Relaxed point defects in Cs2Ti5O11 (C2/m)

Each is one defect in a periodic cell, named by the atoms that it adds and removes. Nearby atoms may have rearranged, and its site needn't be the most stable one. Unless it was free, the lattice is the bulk crystal's, which may come from another functional.

One O vacancy (Cs12O65Ti30), relaxed in r2SCAN:
107
Lattice="0 -11.4116 0 11.3156 5.7058 0.0043 -7.1455 -11.4116 13.1246" pbc="T T T"
O 4.301 -5.706 0.088
O 4.302 -1.93 0.065
O 4.302 1.93 0.065
Cs 1.883 -7.61 0.329
Cs 1.883 -3.802 0.329
Cs 1.934 0 0.394
Ti 6.624 0 1.744
Ti 4.758 -9.474 1.781
Ti 4.736 -5.706 1.79
O 6.731 -5.706 1.838
O 6.746 -1.972 1.808
Ti 4.758 -1.938 1.781
O 6.746 1.972 1.808
Ti 7.262 -7.594 1.911
O 8.98 -7.631 1.94
Ti 7.262 -3.817 1.911
O 8.98 -3.78 1.94
O 4.727 0 2.171
O 4.933 -7.556 2.288
O 4.933 -3.856 2.288
O 2.739 -9.437 2.39
O 2.787 -5.706 2.394
O 2.739 -1.974 2.39
O 6.931 0 3.717
O 7.031 -7.594 3.95
O 7.031 -3.818 3.95
O 4.819 -9.509 4.047
O 4.819 -1.903 4.047
Ti 2.703 -9.486 4.125
O 4.82 -5.706 4.119
Ti 2.703 -1.925 4.125
Ti 2.701 -5.706 4.152
Cs -1.76 -11.412 4.293
Ti 5.317 -7.591 4.319
Ti 5.317 -3.82 4.319
Ti 5.246 0 4.351
O 3.099 -11.412 4.523
Cs -2.063 -15.157 4.639
Cs -2.063 -7.666 4.639
O 3.065 -7.6 4.561
O 3.065 -3.812 4.561
O 0.885 -13.309 4.665
O 0.885 -9.514 4.665
O 0.878 -5.706 4.654
O 5.168 -11.412 6.207
O 5.147 -7.626 6.231
O 5.147 -3.786 6.231
O 2.969 -13.309 6.355
O 2.969 -9.514 6.355
O 2.959 -5.706 6.354
Ti 0.822 -13.317 6.489
Ti 0.822 -9.506 6.489
Ti 0.811 -5.706 6.486
Ti 3.363 -11.412 6.645
Ti 3.384 -7.609 6.639
Ti 3.384 -3.803 6.639
O 1.243 -11.412 6.791
O 1.214 -7.608 6.792
O 1.214 -3.803 6.792
O -0.954 -13.302 6.908
O -0.954 -9.521 6.908
O -0.967 -5.706 6.898
O 3.308 -11.412 8.473
O 3.289 -7.606 8.481
O 3.289 -3.805 8.481
O 1.126 -13.311 8.595
O 1.126 -9.512 8.595
O 1.115 -5.706 8.587
Cs 6.083 -5.706 8.732
Ti -1.133 -17.117 8.8
Ti -1.122 -13.322 8.803
Cs 6.042 -13.322 8.775
Ti -1.122 -9.501 8.803
Cs 6.042 -9.502 8.775
O -0.637 -15.215 9.047
Ti 1.483 -15.218 8.977
Ti 1.489 -11.412 8.984
O -0.637 -7.608 9.047
Ti 1.483 -7.606 8.977
O -0.619 -11.412 9.089
O -2.835 -17.117 9.184
O -2.82 -13.308 9.195
O -2.82 -9.515 9.195
O 1.391 -15.214 10.746
O 1.415 -11.412 10.748
O 1.391 -7.609 10.746
O -0.744 -17.117 10.872
O -0.728 -13.314 10.893
O -0.728 -9.509 10.893
O -4.77 -17.117 11.189
Ti -3.063 -17.117 11.236
O -4.765 -13.311 11.188
O -4.765 -9.512 11.188
O -2.518 -19.012 11.265
O -2.518 -15.222 11.265
Ti -0.547 -15.228 11.336
Ti -3.059 -13.325 11.252
O -2.485 -11.412 11.291
Ti -0.553 -11.412 11.289
Ti -3.059 -9.498 11.252
Ti -0.547 -7.596 11.336
Cs 2.324 -17.117 12.792
Cs 2.23 -13.351 12.764
Cs 2.23 -9.472 12.764
O -0.107 -18.988 13.02
O -0.107 -15.247 13.02
O -0.018 -11.412 13.016
